Relaxed structures: I4/mmm CaO2(001) on P-4m2 InGaAs2(112) [zincblende (110)]

9 cells of CaO2(001) on 2 of InGaAs2(112), with [1-30] along [20-1]; the film is strained by +3.5% and −2.7% in the plane and −0.4% along its normal. The learned potential PET-MAD placed the film on the substrate, for up to three pairs of terminations. DFT then relaxed up to 6 Å on each side of the interface, with the rest of the substrate held and the rest of the film rigid, and the same atoms of each slab alone.

The interface (44 As, 54 Ca, 22 Ga, 22 In and 108 O atoms), relaxed in r2SCAN+rVV10:
250
Lattice="5.8388 8.3214 0 -5.8388 8.3214 0 0 0 56" pbc="T T F"
As -1.529 9.999 7.157
As 4.31 9.999 7.157
As -1.758 6.077 7.318
As 4.081 6.077 7.318
In -0.413 3.92 7.896
In -0.413 12.241 7.896
Ga -0.419 8.002 7.962
Ga 5.42 8.002 7.962
In -2.896 10.122 9.431
In 2.943 10.122 9.431
Ga -2.912 5.968 9.508
Ga 2.927 5.968 9.508
As -4.373 7.96 9.498
As 1.466 7.96 9.498
As 1.476 3.971 9.667
As 1.476 12.292 9.667
As -1.469 5.916 11.549
As -1.469 14.237 11.549
Ga -0.017 3.903 11.662
In -0.018 8.094 11.667
As -1.506 10.242 11.691
As 4.333 10.242 11.691
Ga -0.017 12.225 11.662
In -0.018 16.416 11.667
As 1.46 3.852 13.638
As 1.46 12.174 13.638
In -2.919 6.018 13.721
In 2.919 6.018 13.721
Ga -2.919 10.178 13.721
Ga 2.919 10.178 13.721
As -4.379 8.183 13.805
As 1.46 8.183 13.805
As -1.46 10.125 15.718
As 4.379 10.125 15.718
In 0 3.969 15.802
Ga 0 8.13 15.802
In 0 12.291 15.802
Ga 0 16.451 15.802
As -1.46 6.135 15.885
As -1.46 14.456 15.885
As -4.379 8.077 17.798
As 1.46 8.077 17.798
Ga -2.919 6.082 17.882
Ga 2.919 6.082 17.882
In -2.919 10.242 17.882
In 2.919 10.242 17.882
As 1.46 4.086 17.965
As 1.46 12.408 17.965
As -1.46 6.028 19.878
As -1.46 14.35 19.878
Ga 0 4.033 19.962
In 0 8.194 19.962
As -1.46 10.359 20.046
As 4.379 10.359 20.046
Ga 0 12.354 19.962
In 0 16.515 19.962
As 1.46 3.98 21.958
In -2.919 6.145 22.042
In 2.919 6.145 22.042
Ga -2.919 10.306 22.042
Ga 2.919 10.306 22.042
As 1.46 12.301 21.958
As -4.379 8.311 22.126
As 1.46 8.311 22.126
In -0.052 4.07 24.088
As -1.481 10.241 24.052
As 4.335 10.222 24.063
In -0.003 12.402 24.122
Ga 0.03 16.591 24.139
As -1.455 6.266 24.187
Ga -0.001 8.261 24.15
As -1.42 14.606 24.16
As 1.544 4.226 26.106
Ga 2.945 6.237 26.127
As 1.336 8.131 26.229
As -4.367 8.163 26.172
In 2.787 10.276 26.207
Ga -2.794 6.243 26.271
In -2.896 10.336 26.291
As 1.523 12.573 26.271
Ga -0.398 12.518 27.74
As -1.189 2.215 28.065
Ga 0.189 4.355 28.118
In 5.561 8.047 28.163
As 3.973 6.012 28.317
As -1.612 6.043 28.384
In -0.218 8.306 28.484
As -1.543 10.556 28.487
O 0.895 4.069 29.697
O 4.051 10.559 29.675
O 1.218 8.794 30.096
O 0.082 16.241 30.312
O -1.536 7.623 30.828
O -3.511 10.257 30.833
O 1.793 14 30.831
O -0.961 12.332 30.852
O 2.884 6.599 31.009
Ca 2.428 4.342 31.3
Ca 3.167 9.252 31.335
O 0.802 9.593 31.287
Ca -0.135 2.821 31.408
O 5.489 8.695 31.508
Ca -3.89 8.109 31.634
Ca -1.44 10.086 31.715
Ca 1.254 11.97 31.749
Ca -0.802 14.611 31.737
Ca -1.957 5.415 31.807
Ca 0.675 7.176 31.792
O 0.263 4.993 32.218
O 3.446 11.448 32.162
O -1.644 7.827 32.316
O -3.777 10.487 32.287
O -1.113 12.327 32.342
O 1.47 14.225 32.286
O 2.92 7.19 32.387
O -0.015 2.487 34.079
O 2.616 4.459 34.078
O -2.065 5.396 34.1
O 0.569 7.326 34.098
O -3.975 8.134 34.089
O 3.192 9.032 34.081
O -1.283 9.924 34.094
O 1.177 11.712 34.099
O -0.623 14.659 34.094
Ca 0.295 4.907 34.549
Ca 3.533 11.369 34.485
Ca 2.868 6.785 34.781
Ca -3.614 10.504 34.765
Ca -1.027 12.361 34.848
Ca -1.663 7.708 34.862
Ca 1.593 14.2 34.894
Ca 5.459 8.675 35.023
Ca 0.951 9.569 35.078
O -0.038 2.686 35.573
O 2.557 4.535 35.573
O -1.984 5.459 35.573
O 0.611 7.309 35.573
O -3.93 8.233 35.573
O 3.206 9.158 35.573
O -1.335 10.082 35.573
O 1.26 11.932 35.573
O -0.686 14.705 35.573
O 0.287 4.997 37.374
O 2.882 6.846 37.374
O -1.659 7.77 37.374
O 5.477 8.695 37.374
O 0.936 9.62 37.374
O -3.606 10.544 37.374
O 3.531 11.469 37.374
O -1.011 12.393 37.374
O 1.584 14.243 37.374
Ca -0.037 2.686 38.125
Ca 2.558 4.535 38.125
Ca -1.983 5.46 38.125
Ca 0.612 7.309 38.125
Ca -3.93 8.233 38.125
Ca 3.207 9.158 38.125
Ca -1.335 10.083 38.125
Ca 1.261 11.932 38.125
Ca -0.686 14.706 38.125
O 0.287 4.997 38.876
O 2.882 6.846 38.876
O -1.66 7.771 38.876
O 5.477 8.695 38.876
O 0.935 9.62 38.876
O -3.606 10.545 38.876
O 3.53 11.469 38.876
O -1.011 12.394 38.876
O 1.584 14.243 38.876
O -0.038 2.685 40.677
O 2.558 4.534 40.677
O -1.984 5.459 40.677
O 0.611 7.308 40.677
O -3.93 8.233 40.677
O 3.206 9.157 40.677
O -1.335 10.082 40.677
O 1.26 11.931 40.677
O -0.686 14.705 40.677
Ca 0.287 4.997 41.429
Ca 2.883 6.847 41.429
Ca -1.659 7.771 41.429
Ca 5.478 8.696 41.429
Ca 0.936 9.62 41.429
Ca -3.605 10.545 41.429
Ca 3.531 11.47 41.429
Ca -1.01 12.394 41.429
Ca 1.585 14.243 41.429
O -0.038 2.686 42.18
O 2.557 4.535 42.18
O -1.984 5.459 42.18
O 0.611 7.309 42.18
O -3.93 8.233 42.18
O 3.206 9.158 42.18
O -1.335 10.082 42.18
O 1.26 11.932 42.18
O -0.686 14.705 42.18
O 0.287 4.997 43.981
O 2.882 6.846 43.981
O -1.659 7.77 43.981
O 5.477 8.695 43.981
O 0.936 9.62 43.981
O -3.606 10.544 43.981
O 3.531 11.469 43.981
O -1.011 12.393 43.981
O 1.584 14.243 43.981
Ca -0.047 2.688 44.716
Ca 2.548 4.537 44.716
Ca -1.993 5.462 44.716
Ca 0.602 7.311 44.716
Ca -3.94 8.236 44.716
Ca 3.197 9.16 44.716
Ca -1.345 10.085 44.716
Ca 1.25 11.934 44.716
Ca -0.696 14.708 44.716
O 0.27 5.003 45.476
O 2.865 6.852 45.476
O -1.676 7.777 45.476
O 5.46 8.702 45.476
O 0.919 9.626 45.476
O -3.622 10.551 45.476
O 3.514 11.476 45.476
O -1.027 12.4 45.476
O 1.568 14.249 45.476
O -0.037 2.684 47.307
O 2.558 4.533 47.307
O -1.984 5.458 47.307
O 0.611 7.307 47.307
O -3.93 8.231 47.307
O 3.207 9.156 47.307
O -1.335 10.081 47.307
O 1.26 11.93 47.307
O -0.686 14.704 47.307
Ca 0.285 4.993 47.992
Ca 2.88 6.843 47.992
Ca -1.662 7.767 47.992
Ca 5.475 8.692 47.992
Ca 0.933 9.616 47.992
Ca -3.608 10.541 47.992
Ca 3.528 11.465 47.992
Ca -1.013 12.39 47.992
Ca 1.582 14.239 47.992
O -0.043 2.677 48.815
O 2.552 4.526 48.815
O -1.989 5.451 48.815
O 0.606 7.3 48.815
O -3.936 8.225 48.815
O 3.201 9.149 48.815
O -1.341 10.074 48.815
O 1.254 11.923 48.815
O -0.692 14.697 48.815

The strained slab of I4/mmm CaO2(001) alone (54 Ca and 108 O atoms), relaxed in r2SCAN+rVV10:
162
Lattice="5.8388 8.3214 0 -5.8388 8.3214 0 0 0 32" pbc="T T F"
O 0.276 5.043 6.995
O 2.871 6.896 6.995
O -1.67 7.817 6.994
O 5.467 8.747 6.995
O 0.923 9.668 6.995
O -3.613 10.593 6.995
O 3.517 11.518 6.995
O -1.02 12.444 6.995
O 1.574 14.294 6.995
Ca -0.055 2.713 7.806
Ca 2.541 4.562 7.806
Ca -2.001 5.487 7.805
Ca 0.594 7.336 7.806
Ca -3.947 8.261 7.806
Ca 3.189 9.185 7.806
Ca -1.352 10.11 7.805
Ca 1.243 11.959 7.807
Ca -0.704 14.732 7.805
O 0.265 5.021 8.498
O 2.86 6.867 8.498
O -1.682 7.794 8.498
O 5.454 8.715 8.498
O 0.915 9.642 8.498
O -3.631 10.566 8.498
O 3.511 11.491 8.498
O -1.034 12.414 8.498
O 1.562 14.263 8.498
O -0.02 2.839 10.311
O 2.576 4.688 10.311
O -1.966 5.613 10.311
O 0.628 7.462 10.311
O -3.912 8.386 10.31
O 3.223 9.313 10.311
O -1.317 10.236 10.31
O 1.277 12.086 10.311
O -0.669 14.861 10.311
Ca 0.286 5.065 11.033
Ca 2.881 6.914 11.035
Ca -1.661 7.838 11.037
Ca 5.475 8.764 11.035
Ca 0.934 9.688 11.035
Ca -3.607 10.613 11.034
Ca 3.529 11.538 11.036
Ca -1.012 12.462 11.037
Ca 1.583 14.312 11.033
O -0.056 2.668 11.79
O 2.539 4.518 11.79
O -2.002 5.442 11.79
O 0.593 7.291 11.79
O -3.948 8.216 11.79
O 3.188 9.141 11.79
O -1.353 10.065 11.79
O 1.242 11.914 11.79
O -0.704 14.688 11.79
O 0.269 4.979 13.591
O 2.864 6.829 13.591
O -1.677 7.753 13.591
O 5.459 8.678 13.591
O 0.918 9.602 13.591
O -3.624 10.527 13.591
O 3.513 11.452 13.591
O -1.029 12.376 13.591
O 1.567 14.225 13.591
Ca -0.055 2.669 14.343
Ca 2.54 4.518 14.343
Ca -2.001 5.442 14.343
Ca 0.594 7.292 14.343
Ca -3.947 8.216 14.343
Ca 3.189 9.141 14.343
Ca -1.352 10.066 14.343
Ca 1.243 11.915 14.343
Ca -0.704 14.688 14.343
O 0.269 4.98 15.094
O 2.864 6.829 15.094
O -1.678 7.754 15.094
O 5.459 8.678 15.094
O 0.917 9.603 15.094
O -3.624 10.527 15.094
O 3.512 11.452 15.094
O -1.029 12.377 15.094
O 1.566 14.226 15.094
O -0.055 2.668 16.895
O 2.54 4.517 16.895
O -2.002 5.442 16.895
O 0.593 7.291 16.895
O -3.948 8.216 16.895
O 3.188 9.14 16.895
O -1.353 10.065 16.895
O 1.242 11.914 16.895
O -0.704 14.688 16.895
Ca 0.27 4.98 17.646
Ca 2.865 6.829 17.646
Ca -1.677 7.754 17.646
Ca 5.46 8.679 17.646
Ca 0.918 9.603 17.646
Ca -3.623 10.528 17.646
Ca 3.513 11.452 17.646
Ca -1.028 12.377 17.646
Ca 1.567 14.226 17.646
O -0.056 2.668 18.397
O 2.539 4.518 18.397
O -2.002 5.442 18.397
O 0.593 7.291 18.397
O -3.948 8.216 18.397
O 3.188 9.141 18.397
O -1.353 10.065 18.397
O 1.242 11.914 18.397
O -0.704 14.688 18.397
O 0.269 4.979 20.198
O 2.864 6.829 20.198
O -1.677 7.753 20.198
O 5.459 8.678 20.198
O 0.918 9.602 20.198
O -3.624 10.527 20.198
O 3.513 11.452 20.198
O -1.029 12.376 20.198
O 1.567 14.225 20.198
Ca -0.065 2.671 20.933
Ca 2.53 4.52 20.933
Ca -2.011 5.445 20.933
Ca 0.584 7.294 20.933
Ca -3.958 8.218 20.933
Ca 3.179 9.143 20.933
Ca -1.363 10.068 20.933
Ca 1.232 11.917 20.933
Ca -0.714 14.691 20.933
O 0.252 4.986 21.693
O 2.847 6.835 21.693
O -1.694 7.76 21.693
O 5.442 8.684 21.693
O 0.901 9.609 21.693
O -3.64 10.534 21.693
O 3.496 11.458 21.693
O -1.045 12.383 21.693
O 1.55 14.232 21.693
O -0.055 2.667 23.524
O 2.54 4.516 23.524
O -2.001 5.44 23.524
O 0.594 7.29 23.524
O -3.948 8.214 23.524
O 3.189 9.139 23.524
O -1.353 10.063 23.524
O 1.242 11.913 23.524
O -0.704 14.686 23.524
Ca 0.267 4.976 24.21
Ca 2.862 6.825 24.21
Ca -1.68 7.75 24.21
Ca 5.457 8.675 24.21
Ca 0.916 9.599 24.21
Ca -3.626 10.524 24.21
Ca 3.511 11.448 24.21
Ca -1.031 12.373 24.21
Ca 1.564 14.222 24.21
O -0.061 2.66 25.033
O 2.534 4.509 25.033
O -2.007 5.434 25.033
O 0.588 7.283 25.033
O -3.954 8.207 25.033
O 3.183 9.132 25.033
O -1.359 10.057 25.033
O 1.237 11.906 25.033
O -0.71 14.68 25.033
